Relaxed structures from a DFT study of 3-hexyne adsorbed on amorphous Si3N4 with 4.3 NH2 and 4.3 NH per nm²

They can include metastable forms and reference structures, such as a clean host or a free molecule. Learned potentials proposed many of the starting structures, and made any amorphous part.

A slab (C6H38N46Si31), relaxed in r2SCAN+rVV10 with the first 39 atoms held:
121
Lattice="10.7284 0 0 0.5929 10.8538 0 0 0 33" pbc="T T F"
H 2.188 4.547 5
H 5.754 2.33 5.18
H 10.494 4.261 5.169
H 3.997 7.335 5.398
H 6.981 8.052 5.417
H 3.483 2.948 5.589
H 6.258 10.457 5.727
H 5.228 4.859 5.786
Si 1.007 4.577 5.898
H 1.956 8.568 6.009
H 10.335 1.802 6.179
N 3.734 6.919 6.282
Si 5.192 1.868 6.478
N 3.711 2.662 6.536
N 8.811 6.255 6.483
H 2.967 10.382 6.474
N 5.474 0.144 6.553
H 8.732 0.884 6.606
H 11.187 8.916 6.608
N 0.959 6.191 6.706
Si 7.428 7.49 6.714
N 8.138 0.096 6.828
Si 4.791 5.75 6.882
Si 2.231 7.385 6.867
N 10.335 8.554 7.019
N 1.193 3.546 7.276
Si 10.277 6.88 7.401
N 3.258 10.443 7.433
Si 10.619 2.415 7.501
N 6.178 6.616 7.522
Si 6.697 0.455 7.707
N 6.376 2.136 7.84
Si 2.889 3.427 7.774
Si 9.291 9.658 7.783
Si 8.696 4.95 7.914
N 7.897 8.588 7.904
N 9.094 3.269 7.985
N 3.942 4.813 8.137
N 2.371 7.853 8.543
Si 2.256 0.795 8.613
N 0.534 1.135 8.561
Si 3.488 9.259 8.628
Si 7.497 3.031 8.835
N 9.804 5.959 8.787
N 7.272 4.74 8.885
N 3.071 2.26 8.997
N 4.982 8.63 9.01
Si 6.644 8.914 9.043
Si 6.429 6.201 9.216
N 7.099 10.531 9.345
N 9.639 10.512 9.322
Si 3.918 5.101 9.822
N 3.418 10.558 9.805
Si 10.518 0.266 9.898
Si 1.96 7.069 10.104
N 7.052 7.585 10.093
N 5.016 6.284 10.244
N 2.29 5.348 10.268
Si 10.031 5.74 10.45
N 7.79 2.468 10.457
Si 8.416 10.337 10.519
Si 3.649 2.452 10.621
N 4.628 3.795 10.596
Si 4.708 7.939 10.622
N 0.958 9.681 10.616
N 10.528 4.113 10.837
N 11.103 7.054 10.765
N 3.037 7.992 11.144
N 4.738 1.273 11.238
Si 4.379 10.709 11.247
N 10.479 1.353 11.271
Si 9.432 2.774 11.277
Si 1.467 4.265 11.399
Si 10.628 8.575 11.428
N 8.947 8.866 11.399
Si 6.45 1.784 11.536
H 5.081 4.022 11.476
N 8.705 6.004 11.501
N 2.221 2.695 11.584
Si 7.911 7.499 11.56
N 5.275 9.285 11.581
Si 2.147 9.364 11.831
N 7.38 0.4 11.898
Si 1.269 1.396 12.222
H 8.623 5.336 12.259
N 2.947 10.83 12.312
H 5.665 9.112 12.496
H 7.839 10.715 12.744
N 6.188 2.886 12.818
N 9.008 3.179 12.919
N 0.868 8.806 12.879
N 1.607 4.976 12.962
N 7.032 7.549 13.039
H 1.266 5.918 13.08
H 6.936 3.448 13.195
H 8.58 2.407 13.421
H 5.398 2.769 13.431
H 9.854 3.417 13.428
H 6.674 6.695 13.44
H 0.989 8.109 13.599
N 0.791 1.814 13.837
H 1.365 4.392 13.75
H 7.264 8.224 13.755
H 4.484 0.279 14.005
H 10.728 1.282 14.177
H 9.838 10.096 14.215
H 1.547 1.701 14.503
H 4.649 8.688 14.485
H 9.355 7.784 14.955
C 6.752 10.416 15.042
C 5.326 10.697 14.98
H 3.392 9.745 15.126
C 7.939 10.196 15.106
C 4.443 9.467 15.22
C 9.369 9.942 15.194
H 4.497 0.615 15.721
C 9.7 8.526 15.677
H 10.78 8.417 15.794
H 9.813 10.674 15.879
H 4.619 9.053 16.214
H 9.225 8.317 16.636

A slab (C6H38N46Si31), relaxed in r2SCAN+rVV10 with the first 39 atoms held:
121
Lattice="10.7284 0 0 0.5929 10.8538 0 0 0 33" pbc="T T F"
H 2.188 4.547 5
H 5.754 2.33 5.18
H 10.494 4.261 5.169
H 3.997 7.335 5.398
H 6.981 8.052 5.417
H 3.483 2.948 5.589
H 6.258 10.457 5.727
H 5.228 4.859 5.786
Si 1.007 4.577 5.898
H 1.956 8.568 6.009
H 10.335 1.802 6.179
N 3.734 6.919 6.282
Si 5.192 1.868 6.478
N 3.711 2.662 6.536
N 8.811 6.255 6.483
H 2.967 10.382 6.474
N 5.474 0.144 6.553
H 8.732 0.884 6.606
H 11.187 8.916 6.608
N 0.959 6.191 6.706
Si 7.428 7.49 6.714
N 8.138 0.096 6.828
Si 4.791 5.75 6.882
Si 2.231 7.385 6.867
N 10.335 8.554 7.019
N 1.193 3.546 7.276
Si 10.277 6.88 7.401
N 3.258 10.443 7.433
Si 10.619 2.415 7.501
N 6.178 6.616 7.522
Si 6.697 0.455 7.707
N 6.376 2.136 7.84
Si 2.889 3.427 7.774
Si 9.291 9.658 7.783
Si 8.696 4.95 7.914
N 7.897 8.588 7.904
N 9.094 3.269 7.985
N 3.942 4.813 8.137
N 2.371 7.853 8.543
Si 2.264 0.795 8.616
N 0.543 1.139 8.559
Si 3.486 9.26 8.63
Si 7.495 3.03 8.836
N 9.8 5.964 8.787
N 7.274 4.741 8.891
N 3.075 2.263 9
N 4.981 8.627 9.004
Si 6.64 8.916 9.042
Si 6.426 6.201 9.218
N 7.103 10.531 9.341
N 9.649 10.532 9.307
Si 3.919 5.095 9.823
N 3.428 10.559 9.807
Si 10.529 0.269 9.893
Si 1.964 7.067 10.104
N 7.034 7.591 10.105
N 5.012 6.281 10.249
N 2.295 5.344 10.277
Si 10.029 5.742 10.447
N 7.784 2.46 10.456
Si 8.429 10.345 10.499
Si 3.653 2.447 10.624
N 4.635 3.79 10.597
Si 4.706 7.942 10.62
N 0.971 9.681 10.602
N 10.522 4.108 10.811
N 11.108 7.049 10.764
N 3.035 7.991 11.145
N 4.74 1.265 11.236
N 10.483 1.355 11.266
Si 9.429 2.772 11.267
N 8.968 8.871 11.343
Si 4.379 10.703 11.263
Si 1.453 4.259 11.39
Si 10.639 8.58 11.411
Si 6.448 1.772 11.541
H 5.092 4.02 11.472
N 8.713 6.019 11.508
Si 7.931 7.521 11.547
N 2.225 2.7 11.591
N 5.264 9.276 11.593
Si 2.145 9.367 11.837
N 7.389 0.39 11.89
Si 1.268 1.397 12.225
H 8.569 5.311 12.223
N 2.943 10.832 12.316
H 5.73 9.095 12.475
H 7.859 10.677 12.716
N 6.186 2.825 12.856
N 9.001 3.209 12.895
N 0.851 8.822 12.87
N 1.524 4.967 12.966
H 4.713 5.75 13.105
H 1.078 5.868 13.071
N 7.131 7.708 13.071
H 6.83 3.518 13.201
H 8.492 2.488 13.395
H 5.33 2.773 13.382
H 9.851 3.386 13.423
H 6.829 6.869 13.555
H 0.945 8.16 13.627
H 1.257 4.348 13.722
H 7.684 8.248 13.725
N 0.774 1.817 13.836
H 10.717 1.262 14.157
C 4.559 5.666 14.189
H 2.992 7.131 14.153
H 3.855 4.837 14.308
H 9.388 5.787 14.369
H 1.526 1.691 14.505
H 4.579 7.81 14.538
C 3.918 6.957 14.701
C 5.826 5.354 14.834
C 6.896 5.118 15.344
C 9.286 5.819 15.455
H 8.497 3.82 15.664
H 9.038 6.841 15.745
H 3.699 6.889 15.768
C 8.201 4.842 15.924
H 10.248 5.559 15.902
H 8.125 4.87 17.016

A slab (C6H38N46Si31), relaxed in r2SCAN+rVV10 with the first 39 atoms held:
121
Lattice="10.7284 0 0 0.5929 10.8538 0 0 0 33" pbc="T T F"
H 2.188 4.547 5
H 5.754 2.33 5.18
H 10.494 4.261 5.169
H 3.997 7.335 5.398
H 6.981 8.052 5.417
H 3.483 2.948 5.589
H 6.258 10.457 5.727
H 5.228 4.859 5.786
Si 1.007 4.577 5.898
H 1.956 8.568 6.009
H 10.335 1.802 6.179
N 3.734 6.919 6.282
Si 5.192 1.868 6.478
N 3.711 2.662 6.536
N 8.811 6.255 6.483
H 2.967 10.382 6.474
N 5.474 0.144 6.553
H 8.732 0.884 6.606
H 11.187 8.916 6.608
N 0.959 6.191 6.706
Si 7.428 7.49 6.714
N 8.138 0.096 6.828
Si 4.791 5.75 6.882
Si 2.231 7.385 6.867
N 10.335 8.554 7.019
N 1.193 3.546 7.276
Si 10.277 6.88 7.401
N 3.258 10.443 7.433
Si 10.619 2.415 7.501
N 6.178 6.616 7.522
Si 6.697 0.455 7.707
N 6.376 2.136 7.84
Si 2.889 3.427 7.774
Si 9.291 9.658 7.783
Si 8.696 4.95 7.914
N 7.897 8.588 7.904
N 9.094 3.269 7.985
N 3.942 4.813 8.137
N 2.371 7.853 8.543
Si 2.259 0.794 8.615
N 0.536 1.137 8.563
Si 3.487 9.259 8.629
Si 7.497 3.031 8.836
N 9.805 5.958 8.787
N 7.272 4.74 8.886
N 3.075 2.259 8.996
N 4.98 8.627 9.004
Si 6.641 8.914 9.04
Si 6.427 6.2 9.217
N 7.097 10.53 9.342
N 9.638 10.52 9.319
Si 3.918 5.101 9.822
N 3.422 10.558 9.808
Si 10.519 0.268 9.897
Si 1.96 7.07 10.101
N 7.047 7.588 10.096
N 5.014 6.284 10.246
N 2.291 5.349 10.267
Si 10.033 5.74 10.45
N 7.791 2.466 10.457
Si 8.414 10.343 10.514
Si 3.652 2.453 10.619
N 4.631 3.795 10.593
Si 4.704 7.941 10.619
N 0.958 9.681 10.608
N 10.529 4.114 10.839
N 11.103 7.056 10.762
N 3.033 7.994 11.142
N 4.737 1.274 11.245
N 10.479 1.352 11.275
Si 9.433 2.774 11.279
Si 4.378 10.71 11.257
Si 1.47 4.267 11.399
Si 10.627 8.578 11.421
N 8.948 8.87 11.389
Si 6.448 1.787 11.537
H 5.08 4.019 11.477
N 8.707 6.007 11.499
N 2.224 2.699 11.578
Si 7.915 7.503 11.555
N 5.264 9.282 11.584
Si 2.143 9.367 11.829
N 7.373 0.399 11.897
Si 1.272 1.404 12.219
H 8.625 5.344 12.261
N 2.94 10.831 12.314
H 5.749 9.11 12.455
H 7.781 10.69 12.718
N 6.194 2.902 12.811
N 9.008 3.176 12.921
N 0.858 8.817 12.874
N 1.618 4.989 12.955
N 7.045 7.59 13.04
H 1.31 5.946 13.053
H 6.954 3.455 13.178
H 8.577 2.398 13.412
H 9.862 3.389 13.428
H 6.608 6.758 13.409
H 5.431 2.762 13.453
H 0.967 8.137 13.613
H 1.34 4.43 13.749
N 0.808 1.867 13.826
H 7.402 8.174 13.785
H 9.737 10.483 13.983
H 0.08 1.289 14.226
H 4.103 1.058 14.373
H 1.594 1.865 14.465
H 4.923 9.441 14.459
C 9.392 10.552 15.022
C 7.951 10.363 15.077
C 6.756 10.197 15.153
C 3.984 0.533 15.322
C 5.316 10.046 15.285
H 9.023 0.715 15.369
H 2.918 0.359 15.471
H 9.945 8.523 15.534
H 11.234 9.706 15.772
C 10.161 9.538 15.871
H 4.363 1.163 16.128
H 5.104 9.483 16.2
H 9.882 9.616 16.922

A slab (C6H38N46Si31), relaxed in r2SCAN+rVV10 with the first 39 atoms held:
121
Lattice="10.7284 0 0 0.5929 10.8538 0 0 0 33" pbc="T T F"
H 2.188 4.547 5
H 5.754 2.33 5.18
H 10.494 4.261 5.169
H 3.997 7.335 5.398
H 6.981 8.052 5.417
H 3.483 2.948 5.589
H 6.258 10.457 5.727
H 5.228 4.859 5.786
Si 1.007 4.577 5.898
H 1.956 8.568 6.009
H 10.335 1.802 6.179
N 3.734 6.919 6.282
Si 5.192 1.868 6.478
N 3.711 2.662 6.536
N 8.811 6.255 6.483
H 2.967 10.382 6.474
N 5.474 0.144 6.553
H 8.732 0.884 6.606
H 11.187 8.916 6.608
N 0.959 6.191 6.706
Si 7.428 7.49 6.714
N 8.138 0.096 6.828
Si 4.791 5.75 6.882
Si 2.231 7.385 6.867
N 10.335 8.554 7.019
N 1.193 3.546 7.276
Si 10.277 6.88 7.401
N 3.258 10.443 7.433
Si 10.619 2.415 7.501
N 6.178 6.616 7.522
Si 6.697 0.455 7.707
N 6.376 2.136 7.84
Si 2.889 3.427 7.774
Si 9.291 9.658 7.783
Si 8.696 4.95 7.914
N 7.897 8.588 7.904
N 9.094 3.269 7.985
N 3.942 4.813 8.137
N 2.371 7.853 8.543
Si 2.261 0.795 8.615
N 0.538 1.137 8.561
Si 3.484 9.261 8.628
Si 7.496 3.03 8.838
N 9.804 5.958 8.789
N 7.274 4.74 8.892
N 3.075 2.262 8.998
N 4.978 8.625 8.995
Si 6.637 8.916 9.037
Si 6.423 6.2 9.216
N 7.099 10.53 9.341
N 9.642 10.521 9.316
Si 3.914 5.101 9.822
N 3.427 10.56 9.806
Si 10.525 0.264 9.895
Si 1.959 7.073 10.101
N 7.036 7.59 10.095
N 5.011 6.285 10.248
N 2.288 5.35 10.265
N 7.788 2.462 10.461
Si 10.038 5.745 10.454
Si 8.42 10.338 10.509
Si 3.65 2.451 10.622
N 4.629 3.796 10.598
Si 4.7 7.946 10.612
N 0.966 9.676 10.601
N 10.529 4.114 10.84
N 11.106 7.058 10.762
N 3.034 7.995 11.14
N 4.739 1.273 11.24
N 10.481 1.351 11.269
Si 9.435 2.771 11.275
Si 4.379 10.708 11.26
Si 1.47 4.268 11.4
Si 10.632 8.58 11.425
N 8.952 8.864 11.377
Si 6.446 1.779 11.541
H 5.071 4.036 11.478
N 8.729 6.028 11.521
Si 7.908 7.509 11.547
N 2.221 2.698 11.583
N 5.263 9.281 11.582
Si 2.145 9.37 11.835
N 7.379 0.392 11.898
Si 1.27 1.398 12.222
H 8.561 5.315 12.221
N 2.945 10.834 12.313
H 5.772 9.12 12.446
H 7.788 10.654 12.696
N 6.193 2.85 12.851
N 9.005 3.175 12.915
N 0.858 8.834 12.868
N 1.628 4.991 12.953
N 6.996 7.628 13.018
H 1.354 5.956 13.066
H 6.897 3.482 13.199
H 6.274 6.931 13.165
H 8.535 2.411 13.393
H 5.343 2.812 13.389
H 9.863 3.344 13.434
H 0.902 8.23 13.675
N 0.784 1.826 13.834
H 1.384 4.432 13.758
H 7.584 7.673 13.846
H 9.615 10.245 14.08
H 10.75 1.253 14.177
H 9.849 5.518 14.337
H 1.549 1.731 14.493
H 7.151 10.031 14.738
H 7.443 5.453 15.019
C 9.296 9.98 15.096
H 7.255 0.741 15.188
C 9.394 8.535 15.23
C 9.549 5.879 15.328
C 9.47 7.331 15.292
C 7.89 10.52 15.377
H 8.35 4.125 15.747
C 8.232 5.21 15.732
H 10.015 10.453 15.776
H 10.343 5.577 16.02
H 7.601 10.337 16.412
H 7.911 5.543 16.719

A slab (C6H38N46Si31), relaxed in r2SCAN+rVV10 with the first 39 atoms held:
121
Lattice="10.7284 0 0 0.5929 10.8538 0 0 0 33" pbc="T T F"
H 2.188 4.547 5
H 5.754 2.33 5.18
H 10.494 4.261 5.169
H 3.997 7.335 5.398
H 6.981 8.052 5.417
H 3.483 2.948 5.589
H 6.258 10.457 5.727
H 5.228 4.859 5.786
Si 1.007 4.577 5.898
H 1.956 8.568 6.009
H 10.335 1.802 6.179
N 3.734 6.919 6.282
Si 5.192 1.868 6.478
N 3.711 2.662 6.536
N 8.811 6.255 6.483
H 2.967 10.382 6.474
N 5.474 0.144 6.553
H 8.732 0.884 6.606
H 11.187 8.916 6.608
N 0.959 6.191 6.706
Si 7.428 7.49 6.714
N 8.138 0.096 6.828
Si 4.791 5.75 6.882
Si 2.231 7.385 6.867
N 10.335 8.554 7.019
N 1.193 3.546 7.276
Si 10.277 6.88 7.401
N 3.258 10.443 7.433
Si 10.619 2.415 7.501
N 6.178 6.616 7.522
Si 6.697 0.455 7.707
N 6.376 2.136 7.84
Si 2.889 3.427 7.774
Si 9.291 9.658 7.783
Si 8.696 4.95 7.914
N 7.897 8.588 7.904
N 9.094 3.269 7.985
N 3.942 4.813 8.137
N 2.371 7.853 8.543
Si 2.226 0.799 8.607
N 0.513 1.119 8.598
Si 3.453 9.267 8.642
Si 7.498 3.031 8.838
N 9.799 5.998 8.802
N 7.276 4.747 8.891
N 4.975 8.686 8.939
N 3.062 2.261 8.994
Si 6.617 8.949 8.975
Si 6.381 6.184 9.196
N 9.721 10.428 9.346
N 7.13 10.54 9.322
Si 3.885 5.096 9.819
N 3.323 10.561 9.823
Si 10.556 0.21 10.019
Si 1.977 7.112 10.144
N 6.856 7.645 10.115
N 4.972 6.277 10.185
N 2.277 5.373 10.302
N 7.799 2.466 10.455
Si 10.044 5.791 10.468
Si 8.433 10.271 10.478
Si 3.642 2.461 10.614
N 4.622 3.803 10.598
Si 4.838 7.957 10.565
N 10.508 4.145 10.797
N 0.402 7.082 10.889
N 3.137 8.058 11.044
N 0.868 9.675 11.069
N 4.745 1.266 11.179
Si 4.345 10.729 11.247
N 10.498 1.393 11.295
Si 9.451 2.793 11.266
N 8.839 8.778 11.264
Si 1.422 4.266 11.393
Si 6.455 1.751 11.509
H 5.073 4.04 11.476
N 8.695 6.031 11.496
Si 7.794 7.455 11.53
N 2.221 2.728 11.586
N 5.241 9.309 11.647
Si 10.476 8.505 11.686
N 7.308 0.301 11.839
H 6.199 9.598 11.825
H 8.391 5.239 12.05
Si 2.295 9.307 11.956
N 2.387 0.021 12.334
Si 1.294 1.408 12.276
N 6.231 2.81 12.826
H 8.141 10.836 12.764
N 9.067 3.244 12.907
N 6.795 7.272 12.911
N 1.284 4.851 13.024
H 0.945 5.802 13.129
H 7.005 3.345 13.193
H 6.106 7.958 13.18
H 9.819 3.81 13.293
N 2.046 8.375 13.402
H 8.876 2.479 13.544
H 5.477 2.651 13.475
H 2.115 4.733 13.59
C 10.454 8.523 13.571
H 7.213 6.832 13.717
H 2.82 7.779 13.661
H 8.357 8.931 13.758
N 0.863 1.61 13.925
H 9.126 0.213 14.166
H 0.529 2.511 14.231
C 0.919 8.351 14.194
C 9.249 8.957 14.379
H 1.57 1.267 14.56
C 9.409 10.371 14.95
H 9.044 8.257 15.199
H 8.481 10.729 15.408
H 2.898 6.868 15.558
H 1.353 6.013 15.663
C 1.144 8.176 15.671
H 10.198 10.411 15.704
C 1.903 6.89 16.01
H 1.711 9.038 16.042
H 10.915 8.171 16.192
H 2.041 6.799 17.088

A slab (C6H38N46Si31), relaxed in r2SCAN+rVV10 with the first 39 atoms held:
121
Lattice="10.7284 0 0 0.5929 10.8538 0 0 0 33" pbc="T T F"
H 2.188 4.547 5
H 5.754 2.33 5.18
H 10.494 4.261 5.169
H 3.997 7.335 5.398
H 6.981 8.052 5.417
H 3.483 2.948 5.589
H 6.258 10.457 5.727
H 5.228 4.859 5.786
Si 1.007 4.577 5.898
H 1.956 8.568 6.009
H 10.335 1.802 6.179
N 3.734 6.919 6.282
Si 5.192 1.868 6.478
N 3.711 2.662 6.536
N 8.811 6.255 6.483
H 2.967 10.382 6.474
N 5.474 0.144 6.553
H 8.732 0.884 6.606
H 11.187 8.916 6.608
N 0.959 6.191 6.706
Si 7.428 7.49 6.714
N 8.138 0.096 6.828
Si 4.791 5.75 6.882
Si 2.231 7.385 6.867
N 10.335 8.554 7.019
N 1.193 3.546 7.276
Si 10.277 6.88 7.401
N 3.258 10.443 7.433
Si 10.619 2.415 7.501
N 6.178 6.616 7.522
Si 6.697 0.455 7.707
N 6.376 2.136 7.84
Si 2.889 3.427 7.774
Si 9.291 9.658 7.783
Si 8.696 4.95 7.914
N 7.897 8.588 7.904
N 9.094 3.269 7.985
N 3.942 4.813 8.137
N 2.371 7.853 8.543
Si 2.227 0.801 8.608
N 0.514 1.111 8.589
Si 3.461 9.269 8.637
Si 7.502 3.029 8.83
N 9.797 5.982 8.791
N 7.266 4.735 8.874
N 3.054 2.265 9.002
N 4.98 8.695 9.014
Si 6.644 8.919 9.02
Si 6.4 6.18 9.201
N 7.13 10.533 9.326
N 9.723 10.428 9.357
Si 3.885 5.108 9.82
N 3.333 10.558 9.814
Si 10.558 0.219 10.022
Si 1.955 7.103 10.132
N 6.968 7.58 10.073
N 4.983 6.288 10.213
N 2.271 5.374 10.289
N 7.812 2.465 10.445
Si 10.026 5.769 10.451
Si 8.425 10.327 10.496
Si 3.644 2.466 10.622
N 4.614 3.814 10.595
Si 4.736 7.948 10.595
N 10.524 4.144 10.806
N 11.099 7.091 10.81
N 3.065 8.028 11.103
N 0.866 9.696 11.11
N 4.77 1.276 11.162
Si 4.388 10.728 11.207
N 10.522 1.41 11.278
Si 9.46 2.799 11.267
N 8.816 8.84 11.305
Si 1.438 4.276 11.413
Si 6.473 1.782 11.51
H 5.081 4.036 11.468
N 8.66 6.002 11.459
Si 7.825 7.475 11.53
N 2.234 2.729 11.617
Si 10.459 8.504 11.582
N 5.288 9.29 11.612
N 7.422 0.411 11.883
Si 2.275 9.325 12.05
N 2.456 0.035 12.317
Si 1.311 1.394 12.267
H 8.635 5.37 12.252
H 5.204 9.124 12.609
H 7.83 10.67 12.678
N 6.205 2.886 12.794
N 9.071 3.238 12.909
N 1.344 4.912 13.014
H 1.249 5.912 13.138
N 7.108 7.421 13.093
H 6.972 3.425 13.168
N 10.417 8.274 13.31
H 5.444 2.734 13.435
H 9.877 3.664 13.364
H 6.708 6.555 13.425
H 8.708 2.494 13.491
H 6.639 8.206 13.51
H 4.093 6.814 13.558
H 2.002 4.532 13.678
H 9.511 8.104 13.725
C 1.993 8.612 13.737
N 0.827 1.573 13.901
H 10.572 1.569 14.115
C 0.767 8.232 14.167
H 3.951 9.259 14.317
H 1.334 0.996 14.555
C 3.87 7.113 14.586
C 3.218 8.5 14.62
H 3.19 6.363 14.995
H 4.793 7.085 15.174
H 10.518 6.907 15.514
C 0.437 7.79 15.568
H 2.977 8.756 15.658
H 9.545 9.219 15.858
H 1.341 7.485 16.095
C 10.462 8.899 16.356
H 11.111 9.773 16.445
H 10.199 8.564 17.361

A slab (C6H38N46Si31), relaxed in r2SCAN+rVV10 with the first 39 atoms held:
121
Lattice="10.7284 0 0 0.5929 10.8538 0 0 0 33" pbc="T T F"
H 2.188 4.547 5
H 5.754 2.33 5.18
H 10.494 4.261 5.169
H 3.997 7.335 5.398
H 6.981 8.052 5.417
H 3.483 2.948 5.589
H 6.258 10.457 5.727
H 5.228 4.859 5.786
Si 1.007 4.577 5.898
H 1.956 8.568 6.009
H 10.335 1.802 6.179
N 3.734 6.919 6.282
Si 5.192 1.868 6.478
N 3.711 2.662 6.536
N 8.811 6.255 6.483
H 2.967 10.382 6.474
N 5.474 0.144 6.553
H 8.732 0.884 6.606
H 11.187 8.916 6.608
N 0.959 6.191 6.706
Si 7.428 7.49 6.714
N 8.138 0.096 6.828
Si 4.791 5.75 6.882
Si 2.231 7.385 6.867
N 10.335 8.554 7.019
N 1.193 3.546 7.276
Si 10.277 6.88 7.401
N 3.258 10.443 7.433
Si 10.619 2.415 7.501
N 6.178 6.616 7.522
Si 6.697 0.455 7.707
N 6.376 2.136 7.84
Si 2.889 3.427 7.774
Si 9.291 9.658 7.783
Si 8.696 4.95 7.914
N 7.897 8.588 7.904
N 9.094 3.269 7.985
N 3.942 4.813 8.137
N 2.371 7.853 8.543
Si 2.238 0.799 8.613
N 0.522 1.114 8.591
Si 3.465 9.267 8.633
Si 7.502 3.027 8.834
N 9.798 5.987 8.792
N 7.272 4.738 8.886
N 3.066 2.263 8.999
N 4.976 8.665 8.961
Si 6.63 8.932 9.011
Si 6.396 6.182 9.2
N 7.13 10.538 9.322
N 9.721 10.439 9.352
Si 3.893 5.1 9.822
N 3.359 10.556 9.815
Si 10.564 0.22 10.015
Si 1.967 7.102 10.129
N 6.937 7.598 10.088
N 4.986 6.282 10.218
N 2.281 5.369 10.298
N 7.814 2.457 10.447
Si 10.035 5.77 10.45
Si 8.428 10.323 10.49
Si 3.655 2.466 10.62
N 4.632 3.808 10.59
Si 4.753 7.955 10.57
N 10.515 4.139 10.791
N 0.387 7.079 10.822
N 3.081 8.031 11.087
N 0.881 9.687 11.066
N 4.767 1.282 11.19
Si 4.386 10.732 11.232
N 10.53 1.403 11.281
Si 9.463 2.784 11.265
N 8.84 8.828 11.291
Si 1.427 4.265 11.393
Si 6.475 1.777 11.521
H 5.102 4.027 11.464
N 8.691 6.027 11.478
Si 7.829 7.481 11.517
N 2.238 2.738 11.598
Si 10.484 8.502 11.57
N 5.278 9.305 11.557
N 7.411 0.39 11.88
Si 2.279 9.322 12.027
H 8.501 5.307 12.163
N 2.428 0.037 12.319
Si 1.317 1.409 12.276
H 5.84 9.21 12.393
H 7.856 10.668 12.697
N 6.227 2.888 12.801
N 9.087 3.219 12.912
N 1.272 4.857 13.019
N 6.936 7.539 13.013
H 0.987 5.827 13.111
H 6.066 7.019 13.051
H 7.037 3.348 13.197
H 9.848 3.775 13.297
N 10.433 8.302 13.305
H 8.92 2.427 13.523
H 5.491 2.702 13.464
H 2.095 4.713 13.591
H 3.769 6.389 13.601
C 2.016 8.564 13.698
H 9.572 8.601 13.743
H 7.492 7.239 13.806
N 0.862 1.573 13.922
H 4.128 8.838 13.894
C 0.794 8.245 14.173
H 0.5 2.454 14.253
C 3.322 8.335 14.437
H 1.554 1.212 14.563
C 3.701 6.862 14.586
H 4.66 6.747 15.099
H 2.949 6.314 15.161
H 3.307 8.816 15.418
H 0.454 6.647 15.541
C 11.143 7.745 15.55
H 10.08 7.98 15.684
H 1.281 9.373 16.689
C 1.174 8.289 16.755
H 2.168 7.856 16.856
H 0.626 8.059 17.671

A slab (H28N46Si31), relaxed in r2SCAN+rVV10 with the first 39 atoms held:
105
Lattice="10.7284 0 0 0.5929 10.8538 0 0 0 26" pbc="T T F"
H 2.188 4.547 5
H 5.754 2.33 5.18
H 10.494 4.261 5.169
H 3.997 7.335 5.398
H 6.981 8.052 5.417
H 3.483 2.948 5.589
H 6.258 10.457 5.727
H 5.228 4.859 5.786
Si 1.007 4.577 5.898
H 1.956 8.568 6.009
H 10.335 1.802 6.179
N 3.734 6.919 6.282
Si 5.192 1.868 6.478
N 3.711 2.662 6.536
N 8.811 6.255 6.483
H 2.967 10.382 6.474
N 5.474 0.144 6.553
H 8.732 0.884 6.606
H 11.187 8.916 6.608
N 0.959 6.191 6.706
Si 7.428 7.49 6.714
N 8.138 0.096 6.828
Si 4.791 5.75 6.882
Si 2.231 7.385 6.867
N 10.335 8.554 7.019
N 1.193 3.546 7.276
Si 10.277 6.88 7.401
N 3.258 10.443 7.433
Si 10.619 2.415 7.501
N 6.178 6.616 7.522
Si 6.697 0.455 7.707
N 6.376 2.136 7.84
Si 2.889 3.427 7.774
Si 9.291 9.658 7.783
Si 8.696 4.95 7.914
N 7.897 8.588 7.904
N 9.094 3.269 7.985
N 3.942 4.813 8.137
N 2.371 7.853 8.543
Si 2.261 0.795 8.617
N 0.538 1.134 8.558
Si 3.486 9.26 8.627
Si 7.498 3.029 8.837
N 9.798 5.967 8.785
N 7.273 4.739 8.89
N 3.067 2.266 9.007
N 4.98 8.624 8.998
Si 6.639 8.916 9.039
Si 6.424 6.198 9.214
N 7.101 10.53 9.344
N 9.645 10.519 9.316
Si 3.917 5.095 9.823
N 3.43 10.558 9.805
Si 10.525 0.267 9.896
Si 1.964 7.065 10.101
N 7.038 7.587 10.096
N 5.013 6.282 10.247
N 2.292 5.341 10.269
Si 10.036 5.744 10.443
N 7.791 2.458 10.456
Si 8.424 10.339 10.51
Si 3.646 2.451 10.634
N 4.627 3.793 10.604
Si 4.702 7.942 10.612
N 0.966 9.681 10.61
N 10.527 4.112 10.799
N 11.111 7.051 10.763
N 3.035 7.988 11.145
N 4.742 1.272 11.245
N 10.484 1.357 11.265
Si 9.441 2.777 11.272
Si 4.385 10.704 11.258
Si 1.444 4.258 11.396
Si 10.637 8.575 11.422
N 8.959 8.863 11.374
Si 6.455 1.778 11.537
H 5.1 4.015 11.475
N 8.723 6.018 11.505
Si 7.921 7.505 11.539
N 2.223 2.703 11.615
N 5.271 9.275 11.58
Si 2.148 9.366 11.837
N 7.387 0.391 11.9
Si 1.265 1.386 12.241
H 8.603 5.331 12.241
N 2.955 10.826 12.311
H 5.758 9.111 12.455
H 7.841 10.666 12.716
N 6.212 2.892 12.816
N 9.047 3.228 12.906
N 0.862 8.814 12.874
N 1.391 4.952 12.976
H 1.385 5.961 13.03
N 7.039 7.627 13.036
H 6.985 3.431 13.178
H 6.413 6.858 13.246
H 9.889 3.567 13.367
H 8.689 2.463 13.466
H 5.464 2.734 13.472
H 0.955 8.153 13.63
H 2.012 4.558 13.666
H 7.638 7.773 13.839
N 0.753 1.727 13.851
H 10.672 1.188 14.132
H 1.48 1.573 14.539
